Relaxed point defects in TlNdP2S7 (P21/c)

Each is one defect in a periodic cell, named by the atoms that it adds and removes. Nearby atoms may have rearranged, and its site needn't be the most stable one. Unless it was free, the lattice is the bulk crystal's, which may come from another functional.

One interstitial S atom (Nd8P16S57Tl8, charge -3, atomic moments summing to 0.6 μB), relaxed in r2SCAN+rVV10:
89
Lattice="9.567 0 9.0288 9.701 0 -9.0089 0.067 12.2681 -9.0189" pbc="T T T"
S 10.845 11.573 -15.306
S 7.286 11.522 -14.188
P 11.854 10.988 -13.69
S 10.965 9.666 -12.452
S 11.073 6.544 -11.019
S 14.398 11.447 -10.674
S 4.47 11.83 -10.661
S 8.411 3.656 -10.151
Tl 8.62 9.943 -10.11
S 7.262 6.825 -9.708
S 13.718 7.961 -9.673
S 4.017 8.379 -9.709
S 11.299 11.878 -9.681
S 1.267 11.941 -9.613
P 11.907 7.108 -9.299
P 7.529 4.899 -8.844
S 12.118 5.253 -8.292
S 10.896 8.418 -8.167
Nd 13.085 10.298 -8.091
Nd 3.418 10.95 -8.092
Tl 10.232 2.343 -7.888
S 6.469 9.78 -7.635
S 15.916 9.769 -7.629
S 8.495 5.423 -7.174
P 16.19 11.716 -7.161
P 6.994 11.649 -7.12
S 10.71 11.079 -6.646
P 3.169 5.719 -6.366
P 12.677 5.597 -6.268
S 4.82 6.881 -6.168
S 14.281 6.834 -6.139
S 3.506 3.803 -5.845
S 13.039 3.703 -5.684
Tl 8.803 8.461 -5.672
Tl 18.368 8.493 -5.662
Nd 15.857 4.36 -5.454
Nd 6.335 4.35 -5.431
S 8.575 2.466 -5.329
S 1.677 6.478 -5.248
S 3.957 10.22 -5.189
S 13.527 10.212 -5.222
S 11.194 6.364 -5.146
S 7.581 11.486 -5.076
P 11.694 11.099 -4.861
P 7.487 1.162 -4.239
S 5.684 1.986 -3.9
S 8.237 5.875 -3.857
S 17.717 5.864 -3.854
S 12.047 0.632 -3.771
S 15.358 1.94 -3.843
Nd 3.542 7.848 -3.58
S 10.829 9.763 -3.564
Tl 1.061 3.664 -3.548
Nd 13.045 7.94 -3.547
Tl 10.679 3.81 -3.164
S 15.903 8.546 -3.212
S 6.36 8.559 -3.23
S 5.155 5.423 -2.886
S 14.616 5.418 -2.856
P 6.759 6.647 -2.723
P 16.244 6.618 -2.713
S 8.297 0.558 -2.519
S 3.509 2.942 -2.147
S 10.887 6.884 -1.853
P 12.701 0.382 -1.781
P 2.864 1.018 -1.377
S 13.046 2.306 -1.263
Tl 8.854 9.974 -1.156
Nd 15.846 1.686 -0.942
S 8.371 3.546 -0.942
Nd 5.967 1.776 -0.825
S 7.361 6.843 -0.693
P 11.842 7.48 -0.185
P 7.485 4.914 0.222
S 8.244 0.214 0.626
S 3.25 1.663 0.562
S 12.133 5.535 0.647
S 17.61 0.187 0.725
S 15.333 4.036 0.698
S 5.634 4.214 0.674
S 10.893 8.728 1.059
S 14.483 0.614 1.622
Tl 10.891 1.757 1.72
S 5.355 0.618 1.87
S 8.4 5.462 1.921
S 8.326 2.474 3.441
S 11.796 0.713 4.726
P 7.497 1.183 4.747
S 8.446 0.769 6.457

One interstitial Nd atom (Nd9P16S56Tl8, charge +3), relaxed in r2SCAN+rVV10:
89
Lattice="9.567 0 9.0288 9.701 0 -9.0089 0.067 12.2681 -9.0189" pbc="T T T"
S 10.921 11.563 -15.416
S 7.256 11.502 -14.222
P 11.853 11.056 -13.725
S 10.896 9.77 -12.499
S 6.404 8.588 -12.21
S 10.786 6.811 -10.892
S 4.674 11.505 -10.666
S 14.292 11.606 -10.585
S 8.528 3.584 -10.104
Tl 8.573 9.975 -10.144
S 13.174 8.713 -9.853
S 7.4 6.846 -9.733
S 11.143 12.101 -9.703
S 4.108 8.11 -9.56
S 1.596 12.027 -9.623
P 11.57 7.547 -9.237
P 7.613 4.91 -8.902
Nd 15.031 7.078 -8.718
S 12.373 5.705 -8.378
Nd 3.467 10.509 -8.033
Tl 10.708 2.361 -7.913
S 10.68 8.718 -7.908
Nd 12.926 10.807 -7.918
S 6.298 9.86 -7.692
S 15.747 9.852 -7.697
S 8.55 5.356 -7.191
P 6.67 11.788 -7.203
P 16.262 11.794 -7.201
P 3.095 5.595 -6.268
S 10.717 11.655 -6.28
P 12.759 5.74 -6.24
S 4.766 6.733 -6.024
S 14.458 6.911 -5.994
S 13.135 3.808 -5.905
S 3.426 3.664 -5.784
Nd 6.264 4.14 -5.746
Tl 8.479 8.437 -5.624
Tl 18.439 8.62 -5.573
S 8.524 2.384 -5.516
Nd 16.004 4.337 -5.37
S 1.594 6.356 -5.159
S 11.295 6.534 -5.177
S 7.239 11.539 -5.181
S 3.978 10.257 -5.135
S 13.527 10.303 -5.13
P 11.717 11.081 -4.639
P 7.502 1.152 -4.302
S 7.927 5.678 -3.982
S 5.717 2.016 -3.86
S 15.339 1.994 -3.874
S 17.814 5.925 -3.876
S 12.031 0.711 -3.836
Nd 3.392 7.888 -3.645
S 10.802 9.737 -3.454
Tl 1.015 3.717 -3.377
Tl 10.74 3.791 -3.411
Nd 13.142 8 -3.396
S 6.308 8.518 -2.976
S 14.707 5.449 -2.878
P 6.688 6.564 -2.709
P 16.334 6.652 -2.714
S 8.402 0.557 -2.625
S 4.931 5.61 -2.332
S 11.025 6.713 -1.9
P 3.007 0.483 -1.768
P 12.605 0.535 -1.805
S 3.417 2.403 -1.278
S 12.995 2.463 -1.344
Tl 8.76 10.013 -1.142
Nd 6.22 1.654 -0.983
Nd 15.838 1.757 -0.997
S 8.626 3.39 -0.945
S 7.82 6.666 -0.837
P 11.856 7.292 -0.165
P 7.805 4.76 0.231
S 15.309 4.183 0.478
S 5.868 4.195 0.647
S 17.676 0.199 0.661
S 8.096 0.271 0.697
S 12.092 5.386 0.735
S 10.837 8.583 0.99
Tl 10.74 2.318 1.236
S 4.987 0.737 1.622
S 14.639 0.826 1.696
S 8.582 5.433 1.927
S 8.448 2.453 3.535
P 7.453 1.167 4.731
S 11.933 0.72 5.262
S 8.363 0.629 6.424

One interstitial Nd atom (Nd9P16S56Tl8, charge +2, atomic moments summing to 0.6 μB), relaxed in r2SCAN+rVV10:
89
Lattice="9.567 0 9.0288 9.701 0 -9.0089 0.067 12.2681 -9.0189" pbc="T T T"
S 10.97 11.679 -15.444
S 7.252 11.485 -14.23
P 11.87 11.122 -13.754
S 10.894 9.812 -12.58
S 6.414 8.574 -12.166
S 10.636 7.021 -11.072
S 4.664 11.518 -10.681
S 14.302 11.597 -10.587
S 8.529 3.568 -10.099
Tl 8.689 9.892 -10.094
S 13.172 8.724 -9.961
S 7.385 6.816 -9.712
S 11.154 12.087 -9.686
S 1.593 12.063 -9.628
S 4.103 8.148 -9.536
P 11.614 7.437 -9.395
P 7.629 4.886 -8.879
S 12.436 5.642 -8.808
Nd 14.914 7.026 -8.74
Nd 3.483 10.56 -8.04
Tl 10.786 2.46 -7.901
S 10.802 8.549 -7.92
Nd 12.912 10.712 -7.929
S 15.753 9.817 -7.701
S 6.307 9.877 -7.692
S 8.584 5.337 -7.18
P 6.692 11.797 -7.202
P 16.237 11.766 -7.207
P 3.122 5.595 -6.285
S 10.721 11.606 -6.29
P 12.607 5.714 -6.161
S 4.785 6.75 -6.055
S 14.371 6.88 -5.995
S 3.46 3.67 -5.786
S 13.06 3.768 -5.801
Nd 6.295 4.171 -5.686
Tl 8.657 8.426 -5.618
Tl 18.366 8.56 -5.55
S 8.532 2.37 -5.509
Nd 15.897 4.33 -5.383
S 1.612 6.353 -5.189
S 3.998 10.316 -5.153
S 7.256 11.549 -5.181
S 13.533 10.3 -5.115
S 11.23 6.465 -4.884
P 11.727 11.087 -4.634
P 7.507 1.132 -4.305
S 7.996 5.706 -3.974
S 5.724 2.005 -3.866
S 15.326 1.982 -3.851
S 17.751 5.874 -3.888
S 12.044 0.748 -3.809
Nd 3.395 7.928 -3.708
Tl 10.76 3.779 -3.366
Nd 13.127 7.991 -3.381
S 10.818 9.776 -3.411
Tl 1.047 3.855 -3.306
S 6.359 8.543 -3.048
S 14.669 5.445 -2.843
P 6.716 6.595 -2.744
P 16.31 6.628 -2.695
S 8.389 0.518 -2.626
S 4.964 5.623 -2.433
P 3 0.501 -1.785
P 12.616 0.529 -1.781
S 10.992 6.789 -1.829
S 3.43 2.416 -1.298
S 13.004 2.45 -1.29
Tl 8.76 9.991 -1.1
Nd 6.229 1.647 -0.989
Nd 15.838 1.739 -0.98
S 8.609 3.399 -0.953
S 7.765 6.675 -0.816
P 11.854 7.342 -0.109
P 7.769 4.759 0.223
S 15.338 4.144 0.538
S 5.835 4.17 0.622
S 17.66 0.19 0.676
S 8.114 0.274 0.691
S 12.109 5.407 0.729
S 10.868 8.628 1.081
Tl 10.704 2.303 1.279
S 5.015 0.76 1.625
S 14.604 0.777 1.689
S 8.548 5.403 1.927
S 8.418 2.489 3.566
P 7.446 1.175 4.746
S 11.923 0.741 5.244
S 8.352 0.614 6.435

One interstitial Tl atom (Nd8P16S56Tl9, charge +3), relaxed in r2SCAN+rVV10:
89
Lattice="9.567 0 9.0288 9.701 0 -9.0089 0.067 12.2681 -9.0189" pbc="T T T"
S 11.149 11.86 -15.413
Tl 9.26 10.109 -14.938
S 7.143 11.651 -14.165
P 12.051 11.215 -13.665
S 10.898 9.927 -12.608
S 10.899 6.869 -10.965
S 4.768 11.541 -10.701
S 14.352 11.542 -10.621
S 8.476 3.683 -10.08
Tl 8.678 9.907 -10.101
S 7.257 6.83 -9.742
S 13.626 8.17 -9.659
S 1.66 11.946 -9.696
S 11.225 12.011 -9.707
P 11.803 7.379 -9.252
P 7.528 4.931 -8.807
S 12.063 5.45 -8.387
Tl 10.67 2.49 -8.078
Nd 3.609 10.531 -8.121
Nd 13.061 10.506 -8.056
S 10.835 8.647 -8.029
S 6.392 9.862 -7.712
S 15.912 9.871 -7.695
S 8.482 5.499 -7.152
P 6.763 11.791 -7.207
P 16.213 11.809 -7.244
P 12.665 5.621 -6.362
S 10.879 11.608 -6.412
P 3.019 5.754 -6.342
S 4.642 6.954 -6.175
S 14.335 6.769 -6.141
S 12.952 3.665 -5.915
S 3.378 3.837 -5.81
S 8.493 2.557 -5.551
Tl 17.893 7.461 -5.584
Tl 8.684 8.478 -5.632
Nd 15.762 4.156 -5.53
Nd 6.241 4.463 -5.486
S 11.21 6.394 -5.205
S 1.54 6.52 -5.176
S 13.609 10.221 -5.185
S 7.367 11.534 -5.193
S 4.085 10.331 -5.117
P 11.81 11.056 -4.733
P 7.552 1.35 -4.276
S 5.728 2.101 -3.853
S 12.143 0.826 -3.764
S 15.351 1.913 -3.837
S 17.681 5.549 -3.751
S 8.12 5.888 -3.835
Nd 13.055 7.868 -3.591
Nd 3.46 7.934 -3.534
S 10.863 9.758 -3.522
Tl 1.22 3.791 -3.361
Tl 10.681 3.852 -3.359
S 15.981 8.397 -3.351
S 6.29 8.578 -3.17
S 4.999 5.465 -2.884
S 14.561 5.321 -2.845
P 16.187 6.491 -2.679
P 6.638 6.648 -2.709
S 8.507 0.727 -2.649
S 10.805 6.876 -1.896
P 3.05 0.455 -1.826
P 12.694 0.514 -1.727
S 3.408 2.382 -1.316
Tl 8.649 9.977 -1.278
S 13.051 2.43 -1.226
Nd 6.237 1.728 -0.958
S 8.438 3.641 -1.027
Nd 15.874 1.753 -0.947
S 7.241 6.863 -0.665
S 13.601 8.17 -0.692
P 11.782 7.393 -0.238
P 7.423 4.921 0.12
S 8.151 0.274 0.641
S 5.62 4.132 0.569
S 15.304 4.107 0.669
S 11.975 5.497 0.683
S 17.725 0.253 0.757
S 10.894 8.738 1.003
Tl 10.682 2.286 1.2
S 14.555 0.754 1.622
S 5.062 0.73 1.659
S 8.432 5.279 1.871
S 8.423 2.473 3.536
P 7.495 1.167 4.748
S 12.021 0.692 5.187
S 8.417 0.663 6.449

One interstitial Tl atom (Nd8P16S56Tl9, charge +1), loosely relaxed in r2SCAN+rVV10:
89
Lattice="9.567 0 9.0288 9.701 0 -9.0089 0.067 12.2681 -9.0189" pbc="T T T"
S 10.927 11.472 -15.258
S 7.182 11.554 -14.322
Tl 9.383 9.057 -14.006
P 12.016 11.124 -13.601
S 11.26 9.92 -12.153
S 10.985 6.814 -10.968
S 4.627 11.476 -10.677
S 14.24 11.65 -10.613
S 8.491 3.649 -10.111
Tl 8.587 9.926 -10.097
S 7.354 6.843 -9.816
S 11.131 12.205 -9.668
S 13.666 8.176 -9.586
S 1.561 11.976 -9.605
P 11.839 7.362 -9.242
P 7.563 4.944 -8.877
S 12.065 5.427 -8.375
S 10.823 8.638 -8.062
Nd 12.949 10.627 -8.101
S 15.761 10.114 -8.012
Nd 3.447 10.463 -8.03
Tl 10.621 2.388 -7.93
S 6.291 9.833 -7.74
P 16.195 11.954 -7.295
S 8.501 5.452 -7.187
P 6.646 11.76 -7.225
Tl 16.889 7.698 -6.807
S 10.768 11.606 -6.381
P 12.605 5.578 -6.342
P 3.098 5.722 -6.303
S 14.236 6.774 -6.103
S 4.744 6.897 -6.148
S 12.998 3.656 -5.888
S 3.424 3.794 -5.799
Tl 8.63 8.437 -5.682
S 8.467 2.452 -5.482
Nd 15.857 4.233 -5.488
Nd 6.268 4.35 -5.521
S 11.159 6.365 -5.195
S 1.628 6.503 -5.16
S 13.516 10.218 -5.213
S 7.258 11.5 -5.208
S 4.073 10.287 -5.128
P 11.718 11.021 -4.722
P 7.443 1.159 -4.334
S 17.714 5.877 -4.002
S 15.289 1.933 -3.892
S 5.655 2.003 -3.896
S 8.151 5.817 -3.912
S 12.051 0.813 -3.826
Nd 3.57 7.881 -3.508
Nd 13.033 7.856 -3.547
S 10.784 9.702 -3.515
Tl 1.023 3.839 -3.417
Tl 10.669 3.797 -3.397
S 15.866 8.519 -3.27
S 6.377 8.501 -3.123
S 5.059 5.385 -2.863
S 14.658 5.361 -2.884
P 16.264 6.592 -2.792
S 8.335 0.498 -2.676
P 6.705 6.549 -2.727
S 10.859 6.742 -1.9
P 2.945 0.429 -1.79
P 12.589 0.624 -1.775
S 3.327 2.36 -1.328
S 12.976 2.546 -1.31
S 8.422 3.425 -1.153
Tl 8.649 10.024 -1.189
Nd 6.144 1.645 -1.012
Nd 15.793 1.829 -0.991
S 7.43 6.667 -0.722
S 13.555 8.153 -0.651
P 11.755 7.329 -0.211
P 7.559 4.705 0.117
S 5.7 4.051 0.586
S 15.31 4.183 0.608
S 8.051 0.264 0.662
S 17.676 0.418 0.684
S 12.056 5.45 0.719
S 10.759 8.595 1
Tl 10.627 2.409 1.201
S 4.943 0.683 1.634
S 14.513 0.891 1.633
S 8.568 5.08 1.812
S 8.39 2.414 3.543
P 7.413 1.127 4.733
S 11.877 0.651 5.23
S 8.292 0.61 6.449

One interstitial Tl atom (Nd8P16S56Tl9, charge +2, atomic moments summing to 0.7 μB), loosely relaxed in r2SCAN+rVV10:
89
Lattice="9.567 0 9.0288 9.701 0 -9.0089 0.067 12.2681 -9.0189" pbc="T T T"
S 10.973 11.54 -15.337
Tl 9.825 8.857 -14.562
S 7.31 11.543 -14.268
P 12.02 11.131 -13.664
S 11.112 9.889 -12.32
S 10.925 6.826 -10.965
S 4.715 11.52 -10.682
S 14.308 11.564 -10.622
S 8.479 3.655 -10.056
Tl 8.592 9.954 -10.148
S 7.284 6.839 -9.769
S 1.613 11.955 -9.685
S 11.189 12.076 -9.695
S 13.632 8.118 -9.588
P 11.787 7.347 -9.238
P 7.524 4.938 -8.833
S 11.975 5.391 -8.393
Nd 3.521 10.505 -8.092
Nd 13.009 10.545 -8.073
Tl 10.64 2.326 -7.97
S 10.809 8.637 -8.046
S 15.871 9.975 -7.908
S 6.332 9.855 -7.739
S 8.454 5.485 -7.156
P 6.688 11.787 -7.235
P 16.274 11.87 -7.235
P 12.52 5.529 -6.367
S 10.826 11.594 -6.408
P 3.085 5.693 -6.318
S 4.697 6.9 -6.174
S 14.142 6.772 -6.136
Tl 16.691 7.928 -6.092
S 12.939 3.622 -5.89
S 3.413 3.772 -5.814
Tl 8.623 8.449 -5.672
S 8.464 2.48 -5.546
Nd 15.784 4.26 -5.481
Nd 6.259 4.377 -5.493
S 11.097 6.311 -5.191
S 4.056 10.238 -5.151
S 13.561 10.189 -5.194
S 7.304 11.546 -5.219
S 1.612 6.408 -5.111
P 11.764 11.022 -4.738
P 7.497 1.2 -4.331
S 15.311 1.945 -3.875
S 5.692 2.006 -3.898
S 8.136 5.834 -3.857
S 17.674 5.802 -3.907
S 12.116 0.775 -3.817
Nd 12.982 7.822 -3.568
Nd 3.541 7.863 -3.486
S 10.803 9.723 -3.533
Tl 0.98 3.713 -3.375
Tl 10.581 3.716 -3.373
S 15.83 8.47 -3.257
S 6.321 8.52 -3.183
S 14.586 5.336 -2.862
S 5.039 5.389 -2.862
S 8.426 0.646 -2.654
P 16.213 6.529 -2.729
P 6.669 6.585 -2.709
S 10.835 6.714 -1.913
P 3.011 0.443 -1.824
P 12.65 0.538 -1.765
S 3.361 2.377 -1.351
S 13.009 2.46 -1.287
Tl 8.588 10.053 -1.3
Nd 6.195 1.742 -0.998
Nd 15.834 1.794 -0.975
S 8.442 3.602 -0.971
S 7.289 6.822 -0.691
S 13.578 8.119 -0.679
P 11.775 7.308 -0.26
P 7.451 4.903 0.187
S 8.084 0.28 0.631
S 5.626 4.132 0.604
S 15.282 4.142 0.637
S 17.707 0.317 0.658
S 11.963 5.449 0.726
S 10.785 8.695 0.844
Tl 10.641 2.322 1.193
S 4.985 0.712 1.631
S 14.577 0.779 1.646
S 8.352 5.438 1.917
S 8.365 2.496 3.479
P 7.442 1.188 4.698
S 11.969 0.655 5.186
S 8.383 0.704 6.394

One interstitial P atom (Nd8P17S56Tl8, charge +3), loosely relaxed in r2SCAN+rVV10:
89
Lattice="9.567 0 9.0288 9.701 0 -9.0089 0.067 12.2681 -9.0189" pbc="T T T"
P 9.425 10.96 -15.487
S 11.138 12.158 -15.316
S 7.565 11.49 -14.221
P 11.958 11.178 -13.583
S 10.689 9.867 -12.819
S 10.834 6.906 -10.925
S 4.788 11.497 -10.709
S 14.328 11.64 -10.564
Tl 8.674 9.819 -10.105
S 8.456 3.591 -9.981
S 7.299 6.805 -9.73
S 13.582 8.24 -9.714
S 1.683 11.913 -9.71
S 11.173 11.967 -9.652
P 11.783 7.428 -9.243
P 7.519 4.927 -8.786
S 12.107 5.512 -8.374
Nd 3.611 10.452 -8.157
Tl 10.822 2.65 -8.149
S 18.198 12.144 -8.085
S 10.851 8.681 -7.975
Nd 13.056 10.532 -8.039
S 15.898 9.767 -7.829
S 6.351 9.802 -7.685
P 16.331 11.6 -7.236
P 6.703 11.739 -7.196
S 8.46 5.467 -7.11
S 10.954 11.679 -6.414
P 3.006 5.669 -6.322
P 12.683 5.674 -6.333
S 14.346 6.819 -6.135
S 4.616 6.896 -6.149
S 3.382 3.736 -5.855
S 12.981 3.722 -5.89
Tl 17.985 7.953 -5.765
Tl 8.625 8.421 -5.627
S 8.562 2.574 -5.548
Nd 15.84 4.267 -5.501
Nd 6.208 4.419 -5.487
S 1.522 6.381 -5.156
S 11.217 6.444 -5.192
S 13.7 10.283 -5.181
S 7.303 11.492 -5.175
S 3.995 10.348 -5.092
P 11.881 11.093 -4.747
P 7.668 1.397 -4.232
S 15.228 1.892 -3.966
S 5.77 1.927 -3.925
S 17.712 5.675 -3.808
S 8.062 5.846 -3.825
S 12.032 0.799 -3.679
Nd 3.383 7.872 -3.567
Nd 13.094 7.885 -3.565
S 10.917 9.771 -3.581
Tl 1.087 3.793 -3.373
Tl 10.71 3.962 -3.329
S 15.929 8.431 -3.225
S 6.22 8.522 -3.175
S 4.936 5.399 -2.89
S 14.603 5.316 -2.848
P 16.246 6.503 -2.701
P 6.569 6.591 -2.695
S 8.578 0.731 -2.621
S 10.786 6.933 -1.869
P 3.085 0.429 -1.821
P 12.607 0.519 -1.659
Tl 8.774 9.673 -1.371
S 3.448 2.359 -1.326
S 12.892 2.461 -1.172
Nd 15.689 1.982 -1.146
S 8.404 3.61 -1.08
Nd 6.246 1.699 -0.942
S 7.166 6.786 -0.66
S 13.612 8.108 -0.653
P 11.772 7.39 -0.186
P 7.446 4.852 0.175
S 5.639 4.047 0.612
S 8.107 0.227 0.678
S 15.245 4.185 0.667
S 11.946 5.471 0.688
S 10.864 8.677 1.098
Tl 10.483 2.408 1.216
S 4.993 0.66 1.631
S 14.928 0.771 1.609
S 8.422 5.266 1.879
S 8.406 2.425 3.636
P 7.396 1.119 4.778
S 12.035 0.712 5.209
S 8.203 0.595 6.54

One interstitial P atom (Nd8P17S56Tl8, charge +2, atomic moments summing to 0.5 μB), loosely relaxed in r2SCAN+rVV10:
89
Lattice="9.567 0 9.0288 9.701 0 -9.0089 0.067 12.2681 -9.0189" pbc="T T T"
S 8.582 12.252 -16.894
S 11.466 11.979 -15.541
P 9.537 11.143 -15.355
S 7.011 11.52 -14.033
P 12.102 11.162 -13.655
S 10.858 9.881 -12.798
S 10.875 6.921 -10.951
S 4.758 11.498 -10.742
S 14.311 11.636 -10.607
Tl 8.699 9.873 -10.2
S 8.462 3.578 -10.007
S 7.34 6.801 -9.738
S 13.606 8.251 -9.696
S 1.664 11.858 -9.692
S 11.17 12.029 -9.687
P 11.803 7.434 -9.254
P 7.532 4.911 -8.801
S 12.109 5.508 -8.388
Nd 3.687 10.399 -8.195
Nd 13.035 10.567 -8.059
Tl 10.752 2.615 -8.049
S 10.846 8.685 -8.003
S 15.869 9.854 -7.761
S 6.451 9.798 -7.719
P 6.768 11.738 -7.213
S 8.481 5.408 -7.116
P 16.242 11.682 -7.063
S 10.868 11.657 -6.411
P 3.02 5.676 -6.318
P 12.691 5.666 -6.348
S 4.643 6.889 -6.165
S 14.34 6.825 -6.138
S 13.007 3.718 -5.902
S 3.38 3.746 -5.833
Tl 18.068 8.113 -5.798
Tl 8.644 8.394 -5.63
S 8.405 2.424 -5.53
Nd 15.868 4.295 -5.493
Nd 6.208 4.386 -5.483
S 1.548 6.419 -5.161
S 11.211 6.414 -5.205
S 13.559 10.213 -5.209
S 7.371 11.501 -5.188
S 4.151 10.321 -5.099
P 11.775 11.055 -4.738
P 7.438 1.238 -4.239
S 15.27 1.897 -3.972
S 12.061 0.794 -3.767
S 5.665 2.093 -3.797
S 17.741 5.737 -3.838
S 8.07 5.827 -3.836
Nd 3.441 7.9 -3.573
Nd 13.067 7.859 -3.564
S 10.834 9.732 -3.546
Tl 1.094 3.832 -3.357
Tl 10.606 3.877 -3.402
S 15.91 8.446 -3.223
S 6.281 8.529 -3.162
S 14.641 5.315 -2.868
S 4.945 5.43 -2.874
P 16.269 6.523 -2.714
P 6.597 6.591 -2.69
S 8.424 0.65 -2.614
S 10.794 6.875 -1.871
P 3.035 0.412 -1.815
P 12.607 0.541 -1.729
S 3.376 2.332 -1.273
S 12.914 2.485 -1.259
Tl 8.756 9.76 -1.237
Nd 15.703 1.944 -1.126
S 8.422 3.595 -1.052
Nd 6.224 1.704 -0.939
S 7.204 6.79 -0.663
S 13.636 8.036 -0.68
P 11.787 7.346 -0.197
P 7.47 4.859 0.183
S 5.657 4.064 0.626
S 15.254 4.184 0.641
S 8.145 0.256 0.656
S 11.958 5.438 0.701
S 10.911 8.666 1.06
Tl 10.519 2.403 1.208
S 5.037 0.625 1.623
S 14.832 0.832 1.554
S 8.429 5.315 1.885
S 8.441 2.451 3.634
P 7.437 1.13 4.767
S 11.957 0.678 5.217
S 8.233 0.599 6.534

S in place of one Nd atom (Nd7P16S57Tl8, charge +1), loosely relaxed in r2SCAN+rVV10:
88
Lattice="9.567 0 9.0288 9.701 0 -9.0089 0.067 12.2681 -9.0189" pbc="T T T"
S 10.932 11.533 -15.394
S 7.298 11.547 -14.208
P 11.868 11.002 -13.709
S 10.926 9.727 -12.47
S 6.53 8.604 -12.166
S 10.946 6.702 -10.864
S 4.758 11.517 -10.628
S 14.359 11.554 -10.625
Tl 8.636 9.951 -10.209
S 8.579 3.606 -9.967
S 4.076 8.247 -9.777
S 7.393 6.843 -9.688
S 1.619 11.938 -9.673
S 11.249 12.012 -9.659
S 13.652 8.137 -9.637
P 11.823 7.388 -9.21
P 7.595 4.939 -8.814
S 11.977 5.56 -8.078
S 10.835 8.72 -8.082
Nd 13.113 10.513 -8.052
Nd 3.478 10.488 -8.028
Tl 10.769 2.28 -7.851
S 6.305 9.877 -7.723
S 15.941 9.874 -7.71
P 6.663 11.807 -7.206
P 16.287 11.802 -7.198
S 8.457 5.447 -7.064
P 3.041 5.67 -6.374
S 14.584 6.925 -6.27
S 10.857 11.493 -6.324
P 12.964 5.839 -6.248
S 4.677 6.852 -6.186
Tl 8.367 8.398 -5.798
S 8.426 2.465 -5.567
S 13.047 3.963 -5.583
Nd 6.212 4.347 -5.503
Tl 18.221 8.488 -5.481
Nd 15.978 4.411 -5.374
S 1.561 6.403 -5.238
S 11.317 6.854 -5.174
S 7.267 11.556 -5.192
S 13.609 9.97 -5.144
S 3.975 10.192 -5.138
P 11.947 10.957 -4.761
P 7.491 1.192 -4.314
S 5.69 2.008 -3.863
S 15.371 2.011 -3.85
S 8.103 5.798 -3.867
S 12.081 0.66 -3.818
S 17.848 5.882 -3.828
Nd 3.43 7.826 -3.546
S 12.095 7.859 -3.514
Tl 10.507 3.548 -3.429
Tl 0.994 3.764 -3.404
S 10.895 9.606 -3.409
S 6.267 8.476 -3.212
S 5 5.356 -2.865
S 14.749 5.456 -2.89
P 6.633 6.547 -2.712
P 16.336 6.672 -2.706
S 8.465 0.691 -2.641
S 10.952 6.802 -2.041
P 3.059 0.417 -1.762
P 12.665 0.485 -1.783
S 3.373 2.364 -1.335
S 13.018 2.426 -1.346
Nd 6.219 1.741 -0.967
Nd 15.859 1.787 -0.968
S 8.45 3.608 -0.999
Tl 8.379 9.982 -1.045
S 7.262 6.788 -0.7
P 11.937 7.433 -0.21
P 7.496 4.885 0.237
S 15.34 4.136 0.626
S 12.07 5.467 0.564
S 8.079 0.297 0.686
S 17.705 0.289 0.683
S 5.7 4.06 0.679
S 10.785 8.602 0.906
Tl 10.603 2.343 1.117
S 4.957 0.719 1.653
S 14.594 0.73 1.668
S 8.453 5.447 1.891
S 12.948 3.73 3.085
S 8.453 2.477 3.532
P 7.474 1.194 4.729
S 11.978 0.548 5.231
S 8.388 0.634 6.42

S in place of one Nd atom (Nd7P16S57Tl8, charge -1), loosely relaxed in r2SCAN+rVV10:
88
Lattice="9.567 0 9.0288 9.701 0 -9.0089 0.067 12.2681 -9.0189" pbc="T T T"
S 10.889 11.481 -15.438
S 7.218 11.576 -14.257
P 11.839 10.983 -13.75
S 10.913 9.717 -12.487
S 6.485 8.436 -12.131
S 11.027 6.684 -10.835
S 4.67 11.53 -10.703
S 14.335 11.607 -10.659
Tl 8.592 9.929 -10.221
S 8.662 3.57 -9.916
S 7.548 6.776 -9.651
S 4.137 8.134 -9.686
S 1.57 11.97 -9.706
S 11.209 12.064 -9.735
S 13.659 8.201 -9.582
P 11.853 7.396 -9.157
P 7.713 4.892 -8.722
S 5.872 4.133 -8.309
S 12.055 5.559 -8.067
S 10.795 8.73 -8.092
Nd 3.444 10.465 -8.124
Nd 13.036 10.603 -7.999
Tl 10.782 2.26 -7.822
S 6.269 9.887 -7.791
S 15.866 9.947 -7.734
P 6.619 11.808 -7.265
P 16.224 11.869 -7.254
S 8.594 5.392 -6.992
S 10.851 11.772 -6.52
P 3.118 5.66 -6.291
P 12.945 5.823 -6.16
S 4.749 6.851 -6.098
S 14.626 6.851 -6.133
S 3.464 3.729 -5.826
Tl 8.477 8.477 -5.755
S 13.076 3.91 -5.574
S 8.467 2.46 -5.505
Tl 18.124 8.477 -5.471
Nd 6.294 4.373 -5.434
Nd 15.998 4.375 -5.359
S 7.267 11.526 -5.271
S 1.628 6.421 -5.189
S 13.311 10.071 -5.164
S 3.946 10.183 -5.187
S 11.421 6.904 -5.107
P 11.574 11.008 -4.794
P 7.468 1.183 -4.313
S 15.304 1.923 -3.976
S 12.02 0.66 -3.89
S 5.676 2.028 -3.877
S 17.956 5.858 -3.853
S 8.147 5.877 -3.826
S 10.243 9.991 -3.739
Nd 3.467 7.86 -3.489
Tl 1.036 3.721 -3.402
Tl 10.616 3.699 -3.413
S 12.407 7.482 -3.41
S 6.29 8.526 -3.14
S 5.047 5.394 -2.813
S 15.003 5.154 -2.699
P 6.672 6.598 -2.66
S 8.38 0.621 -2.629
P 16.462 6.532 -2.64
S 11.042 6.648 -1.974
P 2.969 0.45 -1.866
P 12.634 0.508 -1.853
S 12.978 2.464 -1.438
S 3.323 2.382 -1.34
Nd 15.827 1.883 -1.055
Tl 8.582 10.034 -1.134
Nd 6.146 1.739 -0.993
S 8.423 3.588 -1.042
S 7.307 6.792 -0.648
P 11.965 7.329 -0.193
P 7.51 4.857 0.232
S 8.017 0.322 0.625
S 17.649 0.369 0.652
S 5.708 4.052 0.694
S 12.138 5.415 0.685
S 10.813 8.53 0.907
Tl 10.634 2.365 1.138
S 4.896 0.702 1.612
S 14.547 0.816 1.61
S 8.496 5.379 1.887
S 8.441 2.442 3.503
P 7.439 1.154 4.677
S 11.937 0.667 5.165
S 8.303 0.678 6.412
